Relaxed crystal structures

Ca3Ni2Sn7 (Cmmm), relaxed in r2SCAN+rVV10:
{"group": "Cmmm", "cell": {"a": 4.532, "b": 27.625, "c": 4.564}, "sites": [["Ca", "2a", 0, 0, 0], ["Ca", "4j", 0, 0.3165, 0.5], ["Ni", "4i", 0, 0.1292, 0], ["Sn", "2c", 0.5, 0, 0.5], ["Sn", "4i", 0, 0.2184, 0], ["Sn", "4i", 0, 0.4112, 0], ["Sn", "4j", 0, 0.0884, 0.5]]}

Ca3Ni2Sn7 (Cmmm), relaxed in PBEsol:
{"group": "Cmmm", "cell": {"a": 4.535, "b": 27.322, "c": 4.563}, "sites": [["Ca", "2a", 0, 0, 0], ["Ca", "4j", 0, 0.3167, 0.5], ["Ni", "4i", 0, 0.1285, 0], ["Sn", "2c", 0.5, 0, 0.5], ["Sn", "4i", 0, 0.2182, 0], ["Sn", "4i", 0, 0.412, 0], ["Sn", "4j", 0, 0.0881, 0.5]]}

InSnSb (P3m1), relaxed in r2SCAN+rVV10:
{"group": "P3m1", "cell": {"a": 4.28, "c": 5.458}, "sites": [["In", "1a", 0, 0, 0], ["Sn", "1b", "1/3", "2/3", 0.3592], ["Sb", "1c", "2/3", "1/3", 0.6633]]}

InSnSb (Imm2), relaxed in r2SCAN+rVV10:
{"group": "Imm2", "cell": {"a": 5.853, "b": 5.852, "c": 9.532}, "sites": [["In", "2a", 0, 0, 0], ["Sn", "2a", 0, 0, 0.3352], ["In", "2a", 0, 0, 0.6673], ["Sb", "2b", 0, 0.5, 0.0867], ["Sn", "2b", 0, 0.5, 0.4187], ["Sb", "2b", 0, 0.5, 0.749]]}

YZr2Sn (Fm-3m), relaxed in r2SCAN+rVV10:
{"group": "Fm-3m", "cell": {"a": 7.195}, "sites": [["Sn", "4a", 0, 0, 0], ["Y", "4b", 0.5, 0.5, 0.5], ["Zr", "8c", 0.25, 0.25, 0.25]]}

TlSn3Te4 (Cmmm), relaxed in r2SCAN+rVV10:
{"group": "Cmmm", "cell": {"a": 9.003, "b": 12.696, "c": 4.461}, "sites": [["Tl", "2a", 0, 0, 0], ["Sn", "2b", 0.5, 0, 0], ["Sn", "4f", 0.25, 0.25, 0.5], ["Te", "4h", 0.2608, 0, 0.5], ["Te", "4i", 0, 0.2555, 0]]}

InSnSb (P3m1), relaxed in r2SCAN+rVV10:
{"group": "P3m1", "cell": {"a": 4.621, "c": 11.337}, "sites": [["Sn", "1a", 0, 0, 0], ["Sb", "1a", 0, 0, 0.2501], ["In", "1b", "1/3", "2/3", 0.3339], ["Sb", "1b", "1/3", "2/3", 0.5821], ["In", "1c", "2/3", "1/3", 0.6676], ["Sn", "1c", "2/3", "1/3", 0.9168]]}
